Relaxed structures: Pnnm CrB4(100) on Imma Zn2SnO4(001) [spinel (100)]

5 cells of CrB4(100) on 2 of Zn2SnO4(001), with [01-1] along [100]; the film is strained by +0.0% and −3.7% in the plane and +0.8% along its normal. The learned potential PET-MAD placed the film on the substrate, for up to three pairs of terminations. DFT then relaxed up to 6 Å on each side of the interface, with the rest of the substrate held and the rest of the film rigid, and the same atoms of each slab alone.

The interface (100 B, 25 Cr, 96 O, 24 Sn and 48 Zn atoms), relaxed in r2SCAN+rVV10:
293
Lattice="5.9844 0 0 0 12.4719 0 0 0 50.4" pbc="T T F"
O 1.316 1.557 7.039
O 4.663 1.557 7.038
O 1.336 4.676 6.976
O 4.644 4.676 6.973
O 1.316 7.793 7.039
O 4.663 7.793 7.038
O 1.336 10.912 6.976
O 4.644 10.912 6.973
Sn 5.982 3.121 7.185
Sn 5.983 6.23 7.185
Sn 5.982 9.357 7.185
Sn 5.983 12.466 7.185
Zn 2.992 4.674 8.153
Zn 2.992 10.91 8.153
O 5.979 0.104 9.192
Zn 1.52 1.557 9.185
Zn 4.455 1.558 9.18
O 5.981 3.012 9.192
O 5.979 6.34 9.192
Zn 1.52 7.793 9.185
Zn 4.455 7.794 9.18
O 5.981 9.248 9.192
O 2.989 0.082 9.306
O 2.988 3.032 9.308
O 2.989 6.318 9.306
O 2.988 9.268 9.308
Zn -0.001 4.676 10.218
Zn -0.001 10.912 10.218
Sn 2.992 -0.001 11.358
O 1.601 1.558 11.352
O 4.383 1.558 11.354
Sn 2.993 3.117 11.358
O 1.602 4.675 11.398
O 4.38 4.677 11.398
Sn 2.992 6.235 11.358
O 1.601 7.794 11.352
O 4.383 7.794 11.354
Sn 2.993 9.353 11.358
O 1.602 10.911 11.398
O 4.38 10.912 11.398
Zn 0 1.559 12.581
Zn 0 7.795 12.581
O 2.992 3.224 13.397
O 2.992 6.13 13.397
O 2.992 9.46 13.397
O 2.992 12.366 13.397
Zn 1.496 4.677 13.524
Zn 4.488 4.677 13.524
Zn 1.496 10.913 13.524
Zn 4.488 10.913 13.524
O 0 3.224 13.651
O 0 6.13 13.651
O 0 9.46 13.651
O 0 12.366 13.651
Zn 2.992 1.559 14.467
Zn 2.992 7.795 14.467
Sn 0 0 15.689
O 1.399 1.559 15.695
O 4.585 1.559 15.695
Sn 0 3.118 15.689
O 1.399 4.677 15.684
O 4.585 4.677 15.684
Sn 0 6.236 15.689
O 1.399 7.795 15.695
O 4.585 7.795 15.695
Sn 0 9.354 15.689
O 1.399 10.913 15.684
O 4.585 10.913 15.684
Zn 2.992 4.677 16.911
Zn 2.992 10.913 16.911
O 0 0.106 17.727
O 0 3.013 17.727
O 0 6.341 17.727
O 0 9.248 17.727
Zn 1.496 1.559 17.854
Zn 4.488 1.559 17.854
Zn 1.496 7.795 17.854
Zn 4.488 7.795 17.854
O 2.992 0.106 17.981
O 2.992 3.013 17.981
O 2.992 6.341 17.981
O 2.992 9.248 17.981
Zn 0 4.677 18.797
Zn 0 10.913 18.797
Sn 2.992 0 20.019
O 1.593 1.559 20.013
O 4.391 1.559 20.013
Sn 2.992 3.118 20.019
O 1.593 4.677 20.025
O 4.391 4.677 20.025
Sn 2.992 6.236 20.019
O 1.593 7.795 20.013
O 4.391 7.795 20.013
Sn 2.992 9.354 20.019
O 1.593 10.913 20.025
O 4.391 10.913 20.025
Zn 0 1.559 21.241
Zn 0 7.795 21.241
O 2.992 3.224 22.057
O 2.992 6.13 22.057
O 2.992 9.46 22.057
O 2.992 12.366 22.057
Zn 1.496 4.677 22.184
Zn 4.488 4.677 22.184
Zn 1.496 10.913 22.184
Zn 4.488 10.913 22.184
O 0 3.224 22.311
O 0 6.13 22.311
O 0 9.46 22.311
O 0 12.366 22.311
Zn 2.992 1.559 23.127
Zn 2.992 7.795 23.127
Sn 0 0 24.349
Sn 0 3.118 24.349
O 1.399 4.677 24.343
O 4.585 4.677 24.343
Sn 0 6.236 24.349
Sn 0 9.354 24.349
O 1.399 10.913 24.343
O 4.585 10.913 24.343
O 1.399 1.559 24.355
O 4.585 1.559 24.355
O 1.399 7.795 24.355
O 4.585 7.795 24.355
Zn 2.992 4.677 25.571
Zn 2.992 10.913 25.571
O 5.956 0.078 26.392
O 5.952 2.943 26.367
O 0.03 6.395 26.367
O 0.039 9.281 26.4
Zn 1.501 1.457 26.506
Zn 4.402 1.524 26.48
Zn 1.568 7.864 26.467
Zn 4.512 7.858 26.51
O 2.913 2.997 26.608
O 3.037 6.375 26.558
O 3.031 9.312 26.729
O 2.987 0.026 26.752
Zn 0.019 4.664 27.242
Zn 0.004 10.928 27.507
O 4.399 4.589 28.469
O 1.526 4.742 28.546
O 1.543 1.466 28.618
O 4.24 1.591 28.606
Sn 2.829 3.135 28.645
Sn 3.002 6.186 28.563
O 1.728 7.804 28.596
O 4.445 7.79 28.635
Sn 3.059 9.381 28.8
O 4.444 10.911 28.819
O 1.606 10.936 28.901
Sn 3.036 12.433 28.855
Zn 5.848 1.693 29.584
Zn 0.116 7.915 29.645
Zn 5.373 4.936 30.171
O 3.492 5.908 30.491
O 2.537 3.031 30.609
O 0.475 6.373 30.844
O 5.496 3.179 30.915
O 3.176 9.086 30.865
O 0.489 9.351 30.898
Zn 0.915 11.329 30.898
O 3.031 12.4 31.035
O 5.947 0.525 31.102
Zn 1.414 1.799 31.671
Zn 2.574 4.595 31.651
Zn 3.748 7.33 31.673
Zn 4.809 9.842 31.673
Cr 4.088 0.948 32.547
Cr 1.619 8.777 32.519
Cr 0.435 6.113 32.618
Cr 5.293 3.592 32.655
Cr 2.844 11.225 32.686
B 4.744 6.984 33.539
B 2.372 1.97 33.551
B 3.576 4.458 33.563
B 2.037 5.277 33.615
B 3.212 7.809 33.643
B 5.948 9.487 33.615
B 1.163 11.959 33.567
B 5.613 0.289 33.734
B 0.862 2.776 33.66
B 4.425 10.297 33.68
B 2.637 0.316 33.947
B 3.85 2.758 33.866
B 5.032 5.287 33.898
B 0.243 7.802 33.853
B 1.441 10.293 33.916
B 5.349 1.985 34.145
B 1.741 6.994 34.1
B 2.943 9.485 34.134
B 0.56 4.487 34.154
B 4.129 11.978 34.2
Cr 1.089 1.094 35.078
Cr 2.291 3.577 35.059
Cr 3.477 6.089 35.053
Cr 4.673 8.584 35.062
Cr 5.876 11.079 35.071
B 2.847 0.204 35.813
B 4.035 2.683 35.791
B 5.229 5.194 35.81
B 0.441 7.691 35.792
B 1.637 10.181 35.816
B 5.522 1.904 36.049
B 0.736 4.402 36.035
B 1.925 6.9 36.017
B 3.12 9.39 36.031
B 4.327 11.884 36.065
B 2.539 1.909 36.337
B 3.732 4.396 36.32
B 4.929 6.893 36.323
B 0.136 9.383 36.338
B 1.343 11.883 36.334
B 5.84 0.193 36.637
B 1.046 2.693 36.627
B 2.241 5.186 36.613
B 3.434 7.676 36.616
B 4.629 10.166 36.626
Cr 4.07 1.105 37.396
Cr 5.267 3.599 37.396
Cr 0.479 6.093 37.396
Cr 1.676 8.588 37.396
Cr 2.873 11.082 37.396
B 2.3 2.019 38.161
B 3.497 4.513 38.161
B 4.694 7.008 38.161
B 5.89 9.502 38.161
B 1.103 11.996 38.161
B 5.601 0.316 38.463
B 0.814 2.81 38.463
B 2.01 5.304 38.463
B 3.207 7.799 38.463
B 4.404 10.293 38.463
B 2.609 0.315 38.701
B 3.806 2.809 38.701
B 5.003 5.303 38.701
B 0.215 7.798 38.701
B 1.412 10.292 38.701
B 5.292 2.018 39.003
B 0.504 4.513 39.003
B 1.701 7.007 39.003
B 2.898 9.502 39.003
B 4.095 11.996 39.003
Cr 1.078 1.108 39.767
Cr 2.275 3.602 39.767
Cr 3.472 6.096 39.767
Cr 4.669 8.591 39.767
Cr 5.866 11.085 39.767
B 2.849 0.201 40.504
B 4.046 2.695 40.504
B 5.242 5.189 40.504
B 0.455 7.684 40.504
B 1.652 10.178 40.504
B 5.538 1.895 40.837
B 0.751 4.39 40.837
B 1.948 6.884 40.837
B 3.144 9.378 40.837
B 4.341 11.873 40.837
B 2.543 1.913 41.053
B 3.739 4.407 41.053
B 4.936 6.902 41.053
B 0.149 9.396 41.053
B 1.346 11.89 41.053
B 5.855 0.178 41.415
B 1.068 2.672 41.415
B 2.265 5.166 41.415
B 3.462 7.661 41.415
B 4.658 10.155 41.415
Cr 4.056 1.109 42.173
Cr 5.252 3.603 42.173
Cr 0.465 6.097 42.173
Cr 1.662 8.592 42.173
Cr 2.859 11.086 42.173
B 2.254 2.033 42.901
B 3.451 4.527 42.901
B 4.648 7.022 42.901
B 5.845 9.516 42.901
B 1.057 12.011 42.901
B 2.506 0.353 43.2
B 3.703 2.848 43.2
B 4.899 5.342 43.2
B 0.112 7.836 43.2
B 1.309 10.331 43.2
B 5.609 0.316 43.34
B 0.821 2.811 43.34
B 2.018 5.305 43.34
B 3.215 7.8 43.34
B 4.412 10.294 43.34
B 5.357 1.989 43.461
B 0.569 4.483 43.461
B 1.766 6.977 43.461
B 2.963 9.472 43.461
B 4.16 11.966 43.461

The strained slab of Pnnm CrB4(100) alone (100 B and 25 Cr atoms), relaxed in r2SCAN+rVV10:
125
Lattice="5.9844 0 0 0 12.4719 0 0 0 24" pbc="T T F"
Cr 4.147 0.991 6.617
Cr 5.344 3.485 6.617
Cr 0.557 5.98 6.617
Cr 1.754 8.474 6.617
Cr 2.95 10.969 6.617
B 2.402 1.875 7.424
B 3.599 4.37 7.424
B 4.796 6.864 7.424
B 0.008 9.358 7.424
B 1.205 11.853 7.424
B 5.697 0.168 7.566
B 0.909 2.662 7.566
B 2.106 5.157 7.566
B 3.303 7.651 7.566
B 4.5 10.146 7.566
B 2.676 0.193 7.768
B 3.873 2.687 7.768
B 5.07 5.182 7.768
B 0.282 7.676 7.768
B 1.479 10.17 7.768
B 5.399 1.876 8.097
B 0.611 4.37 8.097
B 1.808 6.865 8.097
B 3.005 9.359 8.097
B 4.202 11.853 8.097
Cr 1.157 0.974 8.993
Cr 2.354 3.468 8.993
Cr 3.551 5.962 8.993
Cr 4.748 8.457 8.993
Cr 5.945 10.951 8.993
B 2.909 0.08 9.72
B 4.106 2.574 9.72
B 5.303 5.068 9.72
B 0.516 7.563 9.72
B 1.713 10.057 9.72
B 5.591 1.784 9.961
B 0.803 4.279 9.961
B 2 6.773 9.961
B 3.197 9.268 9.961
B 4.394 11.762 9.961
B 2.611 1.781 10.243
B 3.808 4.275 10.243
B 5.005 6.769 10.243
B 0.217 9.264 10.243
B 1.414 11.758 10.243
B 5.903 0.071 10.548
B 1.115 2.566 10.548
B 2.312 5.06 10.548
B 3.509 7.555 10.548
B 4.706 10.049 10.548
Cr 4.14 0.982 11.32
Cr 5.337 3.476 11.32
Cr 0.55 5.97 11.32
Cr 1.746 8.465 11.32
Cr 2.943 10.959 11.32
B 2.37 1.896 12.085
B 3.567 4.39 12.085
B 4.764 6.885 12.085
B 5.96 9.379 12.085
B 1.173 11.873 12.085
B 5.671 0.193 12.387
B 0.884 2.687 12.387
B 2.08 5.181 12.387
B 3.277 7.676 12.387
B 4.474 10.17 12.387
B 2.679 0.192 12.626
B 3.876 2.686 12.626
B 5.073 5.18 12.626
B 0.285 7.675 12.626
B 1.482 10.169 12.626
B 5.362 1.895 12.928
B 0.574 4.39 12.928
B 1.771 6.884 12.928
B 2.968 9.379 12.928
B 4.165 11.873 12.928
Cr 1.149 0.985 13.691
Cr 2.345 3.479 13.691
Cr 3.542 5.974 13.691
Cr 4.739 8.468 13.691
Cr 5.936 10.962 13.691
B 2.919 0.078 14.428
B 4.116 2.572 14.428
B 5.313 5.066 14.428
B 0.525 7.561 14.428
B 1.722 10.055 14.428
B 5.608 1.772 14.762
B 0.821 4.267 14.762
B 2.018 6.761 14.762
B 3.215 9.255 14.762
B 4.412 11.75 14.762
B 2.613 1.79 14.977
B 3.81 4.284 14.977
B 5.006 6.779 14.977
B 0.219 9.273 14.977
B 1.416 11.767 14.977
B 5.926 0.055 15.339
B 1.138 2.549 15.339
B 2.335 5.043 15.339
B 3.532 7.538 15.339
B 4.729 10.032 15.339
Cr 4.126 0.986 16.098
Cr 5.322 3.48 16.098
Cr 0.535 5.974 16.098
Cr 1.732 8.469 16.098
Cr 2.929 10.963 16.098
B 2.324 1.91 16.825
B 3.521 4.405 16.825
B 4.718 6.899 16.825
B 5.915 9.393 16.825
B 1.127 11.888 16.825
B 2.576 0.23 17.125
B 3.773 2.725 17.125
B 4.969 5.219 17.125
B 0.182 7.713 17.125
B 1.379 10.208 17.125
B 5.679 0.194 17.264
B 0.891 2.688 17.264
B 2.088 5.182 17.264
B 3.285 7.677 17.264
B 4.482 10.171 17.264
B 5.427 1.866 17.386
B 0.639 4.36 17.386
B 1.836 6.854 17.386
B 3.033 9.349 17.386
B 4.23 11.843 17.386

The interface (100 B, 25 Cr, 96 O, 24 Sn and 48 Zn atoms), relaxed in r2SCAN+rVV10:
293
Lattice="5.9844 0 0 0 12.4719 0 0 0 50.4" pbc="T T F"
Zn 2.978 4.676 6.972
Zn 2.978 10.912 6.972
O 5.98 0.123 7.221
O 5.983 2.992 7.222
O 5.98 6.359 7.221
O 5.983 9.228 7.222
O 2.989 0.202 7.411
Zn 1.309 1.557 7.364
Zn 4.669 1.558 7.358
O 2.989 2.913 7.409
O 2.989 6.438 7.411
Zn 1.309 7.793 7.364
Zn 4.669 7.794 7.358
O 2.989 9.149 7.409
Zn 5.981 4.676 8.087
Zn 5.981 10.912 8.087
O 1.63 4.675 9.447
O 4.353 4.677 9.45
O 1.63 10.911 9.447
O 4.353 10.913 9.45
Sn 2.992 0.018 9.521
O 1.607 1.558 9.523
O 4.376 1.558 9.524
Sn 2.992 3.098 9.52
Sn 2.992 6.254 9.521
O 1.607 7.794 9.523
O 4.376 7.794 9.524
Sn 2.992 9.334 9.52
Zn 0.001 1.558 10.721
Zn 0.001 7.794 10.721
O 2.992 3.232 11.553
Zn 1.496 4.677 11.648
Zn 4.488 4.677 11.648
O 2.992 6.123 11.554
O 2.992 9.468 11.553
Zn 1.496 10.913 11.648
Zn 4.488 10.913 11.648
O 2.992 12.359 11.554
O 0 3.224 11.775
O 0 6.13 11.775
O 0 9.46 11.775
O 0 12.366 11.775
Zn 2.992 1.559 12.591
Zn 2.992 7.795 12.591
Sn 0 0 13.813
O 1.399 1.559 13.818
O 4.585 1.559 13.818
Sn 0 3.118 13.813
O 1.399 4.677 13.807
O 4.585 4.677 13.807
Sn 0 6.236 13.813
O 1.399 7.795 13.818
O 4.585 7.795 13.818
Sn 0 9.354 13.813
O 1.399 10.913 13.807
O 4.585 10.913 13.807
Zn 2.992 4.677 15.035
Zn 2.992 10.913 15.035
O 0 0.106 15.851
O 0 3.013 15.851
O 0 6.341 15.851
O 0 9.248 15.851
Zn 1.496 1.559 15.978
Zn 4.488 1.559 15.978
Zn 1.496 7.795 15.978
Zn 4.488 7.795 15.978
O 2.992 0.106 16.104
O 2.992 3.013 16.104
O 2.992 6.341 16.104
O 2.992 9.248 16.104
Zn 0 4.677 16.921
Zn 0 10.913 16.921
Sn 2.992 0 18.142
O 1.593 1.559 18.137
O 4.391 1.559 18.137
Sn 2.992 3.118 18.142
O 1.593 4.677 18.148
O 4.391 4.677 18.148
Sn 2.992 6.236 18.142
O 1.593 7.795 18.137
O 4.391 7.795 18.137
Sn 2.992 9.354 18.142
O 1.593 10.913 18.148
O 4.391 10.913 18.148
Zn 0 1.559 19.364
Zn 0 7.795 19.364
O 2.992 3.224 20.181
O 2.992 6.13 20.181
O 2.992 9.46 20.181
O 2.992 12.366 20.181
Zn 1.496 4.677 20.307
Zn 4.488 4.677 20.307
Zn 1.496 10.913 20.307
Zn 4.488 10.913 20.307
O 0 3.224 20.434
O 0 6.13 20.434
O 0 9.46 20.434
O 0 12.366 20.434
Zn 2.992 1.559 21.25
Zn 2.992 7.795 21.25
Sn 0 0 22.472
O 1.399 1.559 22.478
O 4.585 1.559 22.478
Sn 0 3.118 22.472
O 1.399 4.677 22.467
O 4.585 4.677 22.467
Sn 0 6.236 22.472
O 1.399 7.795 22.478
O 4.585 7.795 22.478
Sn 0 9.354 22.472
O 1.399 10.913 22.467
O 4.585 10.913 22.467
Zn 2.992 4.677 23.694
Zn 2.992 10.913 23.694
O 0 0.106 24.51
O 0 3.013 24.51
O 0 6.341 24.51
O 0 9.248 24.51
Zn 1.496 1.559 24.637
Zn 4.488 1.559 24.637
Zn 1.496 7.795 24.637
Zn 4.488 7.795 24.637
O 2.992 0.106 24.764
O 2.992 3.013 24.764
O 2.992 6.341 24.764
O 2.992 9.248 24.764
Zn 0 4.677 25.58
Zn 0 10.913 25.58
O 1.634 1.548 26.768
O 4.46 1.562 26.812
Sn 2.974 3.132 26.799
O 4.398 4.676 26.818
O 1.549 7.778 26.837
O 4.338 7.809 26.791
Sn 2.945 9.37 26.763
O 4.411 10.884 26.803
O 1.578 10.959 26.76
Sn 3.052 12.47 26.764
O 1.584 4.704 26.899
Sn 2.998 6.236 26.865
Zn 5.861 7.766 28.04
Zn 0.144 1.488 28.058
O 2.844 9.58 28.738
O 3.198 3.167 28.79
O 3.039 12.343 28.756
Zn 4.87 4.135 28.866
Zn 1.398 10.907 28.876
O 2.844 6.319 28.982
Zn 4.456 10.943 28.979
Zn 1.389 5.01 29.14
O 5.6 6.058 29.055
O 5.891 9.411 29.208
O 0.112 12.341 29.227
O 0.492 3.063 29.25
Zn 3.475 1.486 29.699
Zn 2.12 8.127 29.816
Sn 4.366 6.204 30.742
O 3.825 8.106 30.778
O 4.47 4.207 30.949
O 2.142 1.263 31.123
O 1.463 4.974 31.141
O 4.428 11.158 31.056
O 4.89 1.614 31.175
O 0.711 7.455 31.183
Sn 5.339 9.309 31.224
Sn 1.102 3.02 31.281
O 1.703 9.856 31.273
Sn 0.177 12.441 31.31
Cr 4.796 3.351 32.598
Cr 0.449 6.038 32.594
Cr 3.741 1.042 32.69
Cr 1.437 8.445 32.662
Cr 2.569 10.746 32.659
B 4.488 6.785 33.443
B 5.662 9.287 33.534
B 0.88 11.765 33.529
B 0.57 2.618 33.616
B 3.31 4.302 33.607
B 5.303 0.142 33.715
B 2.094 1.784 33.685
B 2.982 7.581 33.672
B 4.141 10.089 33.711
B 1.78 5.095 33.782
B 4.805 5.122 33.844
B 2.349 0.082 33.891
B 5.952 7.603 33.919
B 3.55 2.606 33.992
B 1.159 10.085 33.973
B 5.076 1.818 34.176
B 0.271 4.301 34.151
B 2.679 9.284 34.227
B 3.848 11.793 34.167
B 1.475 6.819 34.257
Cr 0.801 0.894 35.05
Cr 3.234 5.906 35.044
Cr 5.6 10.897 35.044
Cr 2.003 3.413 35.071
Cr 4.414 8.39 35.068
B 3.76 2.516 35.848
B 4.986 5.008 35.781
B 0.207 7.492 35.787
B 1.377 9.979 35.81
B 2.564 12.469 35.799
B 5.247 1.729 36.048
B 0.468 4.21 36.067
B 1.684 6.706 36.085
B 2.872 9.194 36.074
B 4.055 11.698 36.052
B 2.256 1.702 36.343
B 3.477 4.223 36.338
B 4.683 6.711 36.331
B 5.862 9.198 36.338
B 1.066 11.689 36.339
B 5.566 0.008 36.633
B 0.772 2.498 36.633
B 1.986 4.994 36.641
B 3.188 7.491 36.639
B 4.376 9.987 36.633
Cr 3.805 0.918 37.402
Cr 5.002 3.412 37.402
Cr 0.214 5.906 37.402
Cr 1.411 8.401 37.402
Cr 2.608 10.895 37.402
B 2.034 1.832 38.167
B 3.231 4.326 38.167
B 4.428 6.821 38.167
B 5.625 9.315 38.167
B 0.837 11.809 38.167
B 5.336 0.129 38.469
B 0.548 2.623 38.469
B 1.745 5.117 38.469
B 2.942 7.612 38.469
B 4.139 10.106 38.469
B 2.343 0.128 38.707
B 3.54 2.622 38.707
B 4.737 5.116 38.707
B 5.934 7.611 38.707
B 1.146 10.105 38.707
B 5.026 1.831 39.009
B 0.239 4.326 39.009
B 1.435 6.82 39.009
B 2.632 9.315 39.009
B 3.829 11.809 39.009
Cr 0.813 0.921 39.773
Cr 2.01 3.415 39.773
Cr 3.207 5.91 39.773
Cr 4.404 8.404 39.773
Cr 5.6 10.898 39.773
B 2.583 0.014 40.51
B 3.78 2.508 40.51
B 4.977 5.002 40.51
B 0.19 7.497 40.51
B 1.386 9.991 40.51
B 5.273 1.708 40.843
B 0.485 4.203 40.843
B 1.682 6.697 40.843
B 2.879 9.191 40.843
B 4.076 11.686 40.843
B 2.277 1.726 41.059
B 3.474 4.22 41.059
B 4.671 6.715 41.059
B 5.868 9.209 41.059
B 1.08 11.703 41.059
B 0.802 2.485 41.421
B 1.999 4.979 41.421
B 3.196 7.474 41.421
B 4.393 9.968 41.421
B 5.59 12.463 41.421
Cr 3.79 0.921 42.179
Cr 4.987 3.416 42.179
Cr 0.199 5.91 42.179
Cr 1.396 8.405 42.179
Cr 2.593 10.899 42.179
B 1.989 1.846 42.907
B 3.185 4.341 42.907
B 4.382 6.835 42.907
B 5.579 9.329 42.907
B 0.792 11.824 42.907
B 2.24 0.166 43.206
B 3.437 2.661 43.206
B 4.634 5.155 43.206
B 5.831 7.649 43.206
B 1.043 10.144 43.206
B 5.343 0.129 43.346
B 0.556 2.624 43.346
B 1.753 5.118 43.346
B 2.95 7.613 43.346
B 4.147 10.107 43.346
B 5.091 1.802 43.467
B 0.304 4.296 43.467
B 1.501 6.79 43.467
B 2.697 9.285 43.467
B 3.894 11.779 43.467
